Relaxed crystal structures

TlPdTe (Pnma), relaxed in r2SCAN:
{"group": "Pnma", "cell": {"a": 9.063, "b": 4.543, "c": 7.331}, "sites": [["Tl", "4c", -0.0648, 0.25, 0.641], ["Pd", "4c", 0.1534, 0.25, 0.1078], ["Te", "4c", 0.8446, 0.25, 0.1028]]}

LaPtTe (Pnma), relaxed in r2SCAN:
{"group": "Pnma", "cell": {"a": 8.961, "b": 4.412, "c": 8.068}, "sites": [["La", "4c", 0.0198, 0.25, 0.7798], ["Pt", "4c", 0.1944, 0.25, 0.1027], ["Te", "4c", 0.719, 0.25, 0.0678]]}

LaIrTe (Pnma), relaxed in r2SCAN:
{"group": "Pnma", "cell": {"a": 8.422, "b": 4.59, "c": 7.706}, "sites": [["La", "4c", -0.0071, 0.25, 0.7209], ["Ir", "4c", 0.2615, 0.25, 0.0691], ["Te", "4c", 0.7812, 0.25, 0.0886]]}

Ba2Te (Pnma), relaxed in r2SCAN:
{"group": "Pnma", "cell": {"a": 16.59, "b": 4.865, "c": 8.144}, "sites": [["Ba", "4c", 0.7965, 0.25, 0.2385], ["Ba", "4c", 0.9668, 0.25, 0.7305], ["Te", "4c", 0.1265, 0.25, 1.0177]]}

HgPdTe (Pnma), relaxed in r2SCAN:
{"group": "Pnma", "cell": {"a": 9.082, "b": 4.762, "c": 6.97}, "sites": [["Hg", "4c", 0.1221, 0.25, 0.1299], ["Pd", "4c", 0.4346, 0.25, 1.075], ["Te", "4c", 0.1385, 0.25, 0.7154]]}

TlPdTe (Pnma), relaxed in r2SCAN:
{"group": "Pnma", "cell": {"a": 12.048, "b": 4.198, "c": 6.36}, "sites": [["Tl", "4c", 0.0814, 0.25, 0.3079], ["Pd", "4c", 0.3543, 0.25, 0.092], ["Te", "4c", 0.1746, 0.25, 0.8567]]}

TlPdTe (Pnma), relaxed in r2SCAN:
{"group": "Pnma", "cell": {"a": 5.89, "b": 4.727, "c": 12.372}, "sites": [["Tl", "4c", 0.9115, 0.25, 0.8596], ["Pd", "4c", 0.4525, 0.25, -0.0592], ["Te", "4c", 0.6563, 0.25, 0.1346]]}

CsPdTe (Pnma), relaxed in r2SCAN:
{"group": "Pnma", "cell": {"a": 6.872, "b": 4.661, "c": 13.836}, "sites": [["Cs", "4c", 0.8806, 0.25, 0.8528], ["Pd", "4c", 0.4234, 0.25, 0.9591], ["Te", "4c", 0.6439, 0.25, 0.1186]]}

CsPdTe (Pnma), relaxed in PBEsol:
{"group": "Pnma", "cell": {"a": 6.756, "b": 4.612, "c": 13.503}, "sites": [["Cs", "4c", 0.8822, 0.25, 0.8541], ["Pd", "4c", 0.4215, 0.25, 0.9586], ["Te", "4c", 0.6415, 0.25, 0.1219]]}

CsPtTe (Pnma), relaxed in r2SCAN:
{"group": "Pnma", "cell": {"a": 6.966, "b": 4.493, "c": 13.883}, "sites": [["Cs", "4c", 0.8735, 0.25, 0.8571], ["Pt", "4c", 0.4139, 0.25, 0.9631], ["Te", "4c", 0.6514, 0.25, 0.1244]]}

KPdTe (Pnma), relaxed in PBEsol:
{"group": "Pnma", "cell": {"a": 6.405, "b": 4.609, "c": 12.24}, "sites": [["K", "4c", 0.8852, 0.25, 0.8581], ["Pd", "4c", 0.4149, 0.25, 0.9553], ["Te", "4c", 0.6672, 0.25, 0.1284]]}

CsPdTe (Pnma), relaxed in PBEsol:
{"group": "Pnma", "cell": {"a": 12.709, "b": 4.662, "c": 7.74}, "sites": [["Cs", "4c", 0.1505, 0.25, 0.1649], ["Pd", "4c", 0.4493, 0.25, 0.0565], ["Te", "4c", 0.6005, 0.25, 0.8227]]}

LaAuTe (Pnma), relaxed in PBEsol:
{"group": "Pnma", "cell": {"a": 8.045, "b": 4.529, "c": 9.177}, "sites": [["La", "4c", 0.228, 0.25, 0.149], ["Au", "4c", 0.1019, 0.25, 0.468], ["Te", "4c", 0.0644, 0.25, 0.8275]]}

CsNiTe (Pnma), relaxed in r2SCAN:
{"group": "Pnma", "cell": {"a": 6.879, "b": 4.22, "c": 14.153}, "sites": [["Cs", "4c", 0.8705, 0.25, 0.8511], ["Ni", "4c", 0.4342, 0.25, 0.9697], ["Te", "4c", 0.6485, 0.25, 0.1157]]}
